Relaxed crystal structures

InOCl (P4/nmm), relaxed in HSE06+D3:
{"group": "P4/nmm", "origin": 2, "cell": {"a": 4.019, "c": 5.632}, "sites": [["In", "2c", 0.25, 0.25, 0.1593], ["O", "2a", 0.75, 0.25, 0], ["Cl", "2c", 0.25, 0.25, 0.5943]]}

PbCl2 (P4/nmm), relaxed in HSE06+D3:
{"group": "P4/nmm", "origin": 2, "cell": {"a": 4.498, "c": 7.533}, "sites": [["Pb", "2c", 0.25, 0.25, 0.2443], ["Cl", "2a", 0.75, 0.25, 0], ["Cl", "2c", 0.25, 0.25, 0.6379]]}

CdCl2 (P4/nmm), relaxed in HSE06+D3:
{"group": "P4/nmm", "origin": 2, "cell": {"a": 4.695, "c": 6.19}, "sites": [["Cd", "2c", 0.25, 0.25, 0.2175], ["Cl", "2a", 0.75, 0.25, 0], ["Cl", "2c", 0.25, 0.25, 0.6005]]}

ScOCl (P4/nmm), relaxed in HSE06+D3:
{"group": "P4/nmm", "origin": 2, "cell": {"a": 3.523, "c": 7.455}, "sites": [["Sc", "2c", 0.25, 0.25, 0.1404], ["O", "2a", 0.75, 0.25, 0], ["Cl", "2c", 0.25, 0.25, 0.6645]]}

GaOCl (P4/nmm), relaxed in HSE06+D3:
{"group": "P4/nmm", "origin": 2, "cell": {"a": 3.445, "c": 7.595}, "sites": [["Ga", "2c", 0.25, 0.25, 0.12], ["O", "2a", 0.75, 0.25, 0], ["Cl", "2c", 0.25, 0.25, 0.6773]]}

ScOBr (P4/nmm), relaxed in HSE06+D3:
{"group": "P4/nmm", "origin": 2, "cell": {"a": 3.863, "c": 9.14}, "sites": [["Sc", "2c", 0.25, 0.25, 0.089], ["O", "2a", 0.75, 0.25, 0], ["Br", "2c", 0.25, 0.25, 0.3512]]}

SnCl2 (P4/nmm), relaxed in HSE06+D3:
{"group": "P4/nmm", "origin": 2, "cell": {"a": 4.427, "c": 7.451}, "sites": [["Sn", "2c", 0.25, 0.25, 0.243], ["Cl", "2a", 0.75, 0.25, 0], ["Cl", "2c", 0.25, 0.25, 0.6391]]}
